Relaxed surfaces of CaIrO3 (Pnma)

Miller indices refer to the conventional cell with roughly a = 5.6 Å, b = 7.7 Å, c = 5.3 Å. A slab's termination, or an adsorbate's site, needn't be the most stable one. Unless it was free, the lattice is the bulk crystal's, which may come from another functional.

A (112) slab (20 Ca, 20 Ir and 60 O atoms, net moment 15.8 μB), relaxed in r2SCAN with the first 35 atoms held:
100
Lattice="9.5053 0 0 -2.831 10.5064 0 0 0 26.5081" pbc="T T F"
O 6.159 3.911 11.164
O 1.743 1.572 11.291
O 6.094 6.827 11.29
Ca 0.344 9.815 11.324
Ca 1.324 4.05 11.622
O 0.685 7.565 11.596
O 7.152 1.475 12.084
Ir 7.837 3.38 12.137
Ir 6.421 8.633 12.137
O -0.984 5.285 12.19
Ca 4.844 2.71 12.652
O 2.653 9.702 12.678
O 4.425 5.189 12.983
Ca 2.993 7.452 12.951
O -2.756 10.44 12.984
O 0.009 2.849 13.111
Ir 1.416 1.421 13.281
O 1.678 5.565 13.264
Ir 0 6.674 13.281
O -1.678 7.783 13.297
O -0.009 10.499 13.45
O 2.756 2.909 13.577
Ca 6.513 5.896 13.611
O 5.08 8.16 13.578
Ca 7.492 0.132 13.909
O 6.853 3.646 13.883
Ir 3.084 4.715 14.424
O 0.984 8.063 14.371
Ir 1.669 9.968 14.424
O 5.184 1.366 14.477
Ca -1.324 9.298 14.939
O -0.685 5.784 14.965
Ca -0.344 3.534 15.238
O 1.088 1.27 15.27
O 3.412 6.521 15.271
O 0.348 0.083 7.632
O 4.272 9.644 7.614
O 8.46 2.518 7.872
Ir 8.103 0.638 7.985
Ca 4.924 0.093 8.117
O 2.657 7.035 8.261
O 4.35 2.481 8.357
O 6.973 8.021 8.382
Ir -1.286 9.367 8.392
Ca 3.052 4.757 8.485
O 8.022 5.03 8.607
O 1.633 2.9 8.814
Ir -0.031 3.925 8.828
O 2.826 0.257 8.941
Ca 6.353 3.45 8.927
O 0.043 8.044 8.944
O 5.087 5.476 9.104
Ca 4.768 7.877 9.103
O 6.709 1.102 9.285
Ir 3.113 2.057 9.806
O 1.049 5.401 9.772
Ir 1.694 7.328 9.834
O 2.307 9.245 9.908
Ca -1.378 6.689 10.165
O -0.658 3.002 10.497
Ca 9.242 0.762 10.737
O 3.409 3.869 10.708
O 3.383 6.825 10.819
O -1.783 9.124 10.89
O 4.997 9.456 10.924
Ir 6.16 0.117 10.992
O 4.466 1.208 11.004
Ir 4.746 5.356 11.008
O 3.335 9.446 15.419
O 7.795 1.662 15.564
Ir 6.118 2.756 15.574
O 4.447 3.876 15.625
Ir 4.729 8.004 15.577
O 1.789 4.259 15.727
O 6.194 6.604 15.731
O 6.129 9.453 16.02
Ca 1.233 6.556 16.057
O 0.812 10.33 16.222
Ca 3.042 2.152 16.318
O -0.726 7.834 16.681
Ir 9.198 0.833 16.758
O 6.946 4.229 16.772
Ir 7.797 6.12 16.793
Ca 4.924 5.389 17.241
O 5.41 2.075 17.331
Ca 2.935 10.375 17.399
O -0.066 2.713 17.469
O 4.192 7.82 17.568
Ir -0.238 9.434 17.745
O -0.263 5.357 17.788
O 1.081 0.025 17.929
O 7.865 0.376 18.188
Ca 7.398 2.65 18.34
Ir 1.106 4.179 18.309
O 6.662 6.492 18.33
Ca 6.159 8.733 18.252
O 2.474 3.053 18.428
Ir 2.589 7.3 18.455
O 1.439 8.748 18.558
O 2.115 5.657 19.142

A (211) slab (20 Ca, 20 Ir and 60 O atoms, net moment 19.8 μB), relaxed in r2SCAN with the first 40 atoms held:
100
Lattice="9.3101 0 0 3.2848 10.3735 0 0 0 27.7265" pbc="T T F"
Ca 9.575 6.827 11.646
O 6.196 9.433 11.734
O 8.847 4.686 12.018
O 4.533 7.221 12.066
O 10.851 9.106 12.24
Ca 7.933 1.241 12.264
O 2.891 1.786 12.451
O 4.192 4.359 12.524
Ir 4.791 2.429 12.594
Ir 6.433 7.616 12.594
O 5.39 0.499 12.665
O 6.691 3.072 12.737
Ca 1.65 3.617 12.924
O 2.016 6.125 12.949
O 8.334 8.01 13.122
O 0.735 0.172 13.17
O 6.671 5.798 13.454
Ca 3.292 8.404 13.542
Ir 7.94 4.258 13.777
Ir 9.582 9.445 13.777
Ca 3.278 0.111 14.011
O 9.209 2.717 14.099
O 7.546 0.506 14.431
O 5.834 8.343 14.383
O 4.554 2.39 14.605
Ca 4.92 4.899 14.629
O 9.188 5.444 14.816
O 10.489 8.016 14.888
Ir 9.446 0.9 14.959
O 2.377 4.157 15.029
Ir 11.089 6.087 14.959
O 3.679 6.73 15.102
Ca 7.947 7.275 15.289
O 8.313 9.783 15.313
O 2.036 1.294 15.487
O 7.033 3.83 15.535
O 3.658 9.456 15.819
Ca 6.305 1.689 15.907
Ir 3.285 2.729 16.141
Ir 4.927 7.916 16.141
O 2.98 4.86 7.638
O 7.426 1.897 7.654
Ca 8.02 4.157 7.671
O 4.2 7.199 7.793
Ir 4.744 5.439 8.013
O 5.32 3.562 8.097
O 6.738 6.032 8.056
Ca 11.22 6.772 8.183
O 11.338 9.142 8.411
O 9.979 3.201 8.483
Ca 9.246 1.02 8.81
O 6.872 8.754 8.756
Ir 6.204 2.105 9.038
Ca 3.001 3.048 9.044
Ir 7.84 7.24 9.092
O 9.262 5.76 9.19
O 2.414 0.935 9.704
O 7.64 3.695 9.79
Ca 4.904 8.062 9.84
O 4.716 5.634 9.969
O 9.142 8.498 10.11
O 7.138 0.721 10.152
Ir 9.495 3.96 10.232
Ir 11.013 9.145 10.24
O 2.351 7.202 10.317
O 3.622 9.798 10.428
Ca 7.832 10.344 10.43
O 4.961 2.427 10.548
O 2.099 4.34 10.696
O 7.221 6.802 10.939
O 9.661 2.153 11.121
Ca 6.32 4.732 11.253
Ir 1.625 0.613 11.428
Ir 3.306 5.779 11.414
O 6.163 6.368 16.392
Ca 9.512 3.785 16.471
Ca 10.94 9.32 16.565
O 8.829 1.508 16.685
O 4.551 4.17 16.783
O 10.785 5.84 16.95
O 4.152 1.296 17.118
O 6.023 9.162 17.263
Ir 6.409 4.691 17.393
Ca 1.553 0.757 17.74
O 2.115 3.072 17.658
O 8.231 5.425 17.738
Ir 7.821 9.833 17.662
O 6.34 0.218 17.838
O 3.92 7.553 17.939
Ir 9.434 6.864 17.983
Ca 3.294 5.269 18.207
O 6.696 3.005 18.342
O 10.724 8.045 18.547
O 8.078 8.162 18.637
O 5.545 5.456 18.938
Ir 7.113 1.41 19.115
Ca 5.919 7.656 19.087
Ir 2.995 8.912 19.108
O 4.606 9.593 19.609
O 8.003 0.031 19.881

A (130) slab (20 Ca, 20 Ir and 60 O atoms, net moment 19.4 μB), relaxed in r2SCAN with the first 40 atoms held:
100
Lattice="5.2961 0 0 0 18.5502 0 0 0 26.9473" pbc="T T F"
O 4.723 10.663 11.244
Ca 5.189 1.514 11.301
O 1.006 14.649 11.396
O 4.29 5.923 11.644
Ir 2.648 7.099 11.73
Ir 0 16.374 11.73
O 1.006 8.275 11.816
O 4.29 18.099 12.065
O 0.573 3.535 12.217
Ca 0.107 12.684 12.16
O 3.221 13.228 12.406
Ca 2.755 4.079 12.463
O 1.642 17.214 12.558
O 3.654 8.488 12.807
Ir 2.648 0.389 12.892
Ir 0 9.664 12.892
O 1.642 10.84 12.978
O 3.654 2.114 13.227
Ca 2.541 15.249 13.322
O 2.075 6.1 13.379
Ca 5.189 6.644 13.625
O 4.723 15.793 13.568
O 1.006 1.229 13.72
O 4.29 11.053 13.969
Ir 0 2.954 14.055
Ir 2.648 12.229 14.055
O 1.006 13.405 14.141
O 4.29 4.679 14.389
O 0.573 8.665 14.541
Ca 0.107 17.814 14.484
O 3.221 18.358 14.731
Ca 2.755 9.209 14.788
O 1.642 3.794 14.883
O 3.654 13.618 15.131
Ir 2.648 5.519 15.217
Ir 0 14.794 15.217
O 1.642 15.97 15.303
Ca 2.541 1.829 15.647
O 3.654 7.244 15.552
O 2.075 11.23 15.704
O 2.34 7.775 7.242
Ca 5.114 3.388 7.764
O 2.684 3.55 7.823
Ir 2.505 9.422 7.882
O 4.188 1.376 8.252
O 3.736 10.682 8.316
O 3.886 17.107 8.293
O 1.526 0.778 8.533
Ca 2.732 5.76 8.622
Ir 5.199 18.356 8.629
O 4.995 5.488 8.757
O 2.049 14.403 8.861
Ca 5.038 15.026 8.963
O 1.051 9.659 9.091
Ir 2.585 2.222 9.253
Ir 5.222 11.308 9.383
O 0.826 3.019 9.69
Ca 0.102 7.589 9.848
O 4.314 13.037 9.801
O 0.604 16.95 9.854
O 3.179 7.856 10.035
Ca 2.701 17.492 10.213
O 1.591 12.06 10.315
O 3.628 3.422 10.454
Ir 2.599 13.782 10.499
Ir 5.294 4.567 10.568
O 1.602 5.779 10.592
O 3.652 15.514 10.864
O 2.199 1.023 11.029
Ca 2.546 10.055 11.003
O 4.847 2.32 15.918
Ca 5.194 11.838 15.944
O 1.004 6.379 16.083
Ir 5.247 8.111 16.448
O 4.25 16.114 16.355
Ir 2.646 17.326 16.379
O 0.98 18.471 16.493
O 4.239 9.833 16.632
Ca 0.052 4.401 16.734
O 0.531 14.037 16.913
O 3.252 4.943 17.093
O 1.666 8.856 17.146
Ca 2.75 14.304 17.1
O 3.474 0.324 17.258
Ir 2.574 10.586 17.564
Ir 5.233 1.121 17.694
O 3.699 12.234 17.856
Ca 2.39 6.867 17.984
O 4.697 7.49 18.086
O 2.347 16.405 18.19
Ir 2.551 3.537 18.318
Ca 0.084 16.133 18.325
O 4.175 2.565 18.414
O 1.088 11.211 18.631
O 1.54 1.967 18.695
O 1.238 4.786 18.654
Ir 5.153 12.471 19.066
O 0.036 18.343 19.124
Ca 2.466 18.505 19.183
O 4.988 14.118 19.706

A (221) slab (20 Ca, 20 Ir and 60 O atoms, net moment 19.7 μB), relaxed in r2SCAN with the first 40 atoms held:
100
Lattice="9.5053 0 0 3.3371 11.5229 0 0 0 26.4329" pbc="T T F"
O 9.58 1.71 11.23
O 5.484 0.935 11.423
Ca 4.844 8.612 11.394
O 2.822 2.036 11.569
O 5.184 3.751 11.576
Ir 6.168 5.516 11.625
Ir 12.589 11.278 11.625
O 7.152 7.281 11.673
O 9.515 8.996 11.68
O 6.853 10.097 11.826
Ca 7.492 2.42 11.855
O 2.756 9.322 12.02
O 10.593 4.145 12.27
O 7.846 4.615 12.272
Ca 3.175 5.088 12.353
Ir 4.5 2.189 12.667
Ir 10.921 7.95 12.667
Ca 9.161 10.813 12.982
O 7.911 0.232 13.064
O 4.49 11.285 13.063
O 9.58 6.578 13.315
Ca 1.507 1.957 13.48
O 5.484 5.804 13.508
Ir 9.252 4.623 13.71
O 2.822 6.904 13.654
O 5.184 8.619 13.661
Ir 6.168 10.384 13.71
O 3.815 0.627 13.759
O 6.177 2.342 13.766
O 3.516 3.442 13.911
Ca 7.492 7.289 13.94
O 8.925 2.667 14.105
O 10.593 9.013 14.355
O 7.846 9.484 14.357
Ca 3.175 9.956 14.438
Ir 7.584 1.296 14.752
Ir 4.5 7.057 14.752
Ca 5.824 4.158 15.067
O 10.658 4.63 15.148
O 7.911 5.101 15.15
O 12.241 9.827 8.083
O 4.113 7.419 8.329
O 4.696 1.403 8.725
Ir 4.331 9.268 8.759
Ca 9.17 1.16 8.94
O 1.796 1.83 9.087
Ca 5.363 3.563 9.241
Ir 3.581 5.935 9.245
O 8.785 7.701 9.44
O 7.162 2.202 9.463
O 6.142 8.934 9.452
O 8.496 10.362 9.53
Ir 6.094 0.583 9.624
O 9.575 3.831 9.589
Ca 10.738 8.993 9.697
O 2.755 4.372 9.899
O 6.831 5.193 9.913
O 4.327 10.78 10.043
Ca 3.118 0.21 10.059
O 11.109 11.231 10.238
Ir 1.436 3.03 10.517
Ir 7.812 8.815 10.557
Ca 9.098 5.779 10.671
O 4.502 6.381 10.905
O 11.153 6.992 11.067
O 6.168 0.006 15.45
Ca 11.025 6.917 15.583
O 5.39 10.742 15.562
O 8.765 0.127 15.788
Ir 9.183 9.573 15.836
O 2.03 1.93 15.877
Ir 2.873 3.795 15.851
O 3.849 5.554 15.92
O 6.121 7.232 15.908
O 3.575 8.226 15.925
Ca 4.053 0.553 16.027
O 8.909 7.598 16.313
O 7.283 2.472 16.364
O 4.508 2.793 16.477
Ca 9.301 3.487 16.575
Ir 0.958 0.543 16.7
Ir 7.575 6.162 16.875
Ca 5.647 9.147 17.218
O 7.815 10.075 17.226
O 6.217 4.703 17.354
O 10.462 9.673 17.452
O 2.27 4.289 17.685
Ir 5.975 2.755 17.805
O 3.658 10.5 17.799
Ca 7.73 0.326 17.861
O 9.617 1.696 17.913
Ca 4.754 6.236 17.968
O 8.926 5.33 18.067
Ir 10.743 5.69 18.296
Ir 12.065 8.945 18.323
O 6.88 7.261 18.37
Ca 8.768 8.428 18.52
O 4.112 8.157 18.907
O 10.992 7.435 18.96
O 6.143 1.645 19.153
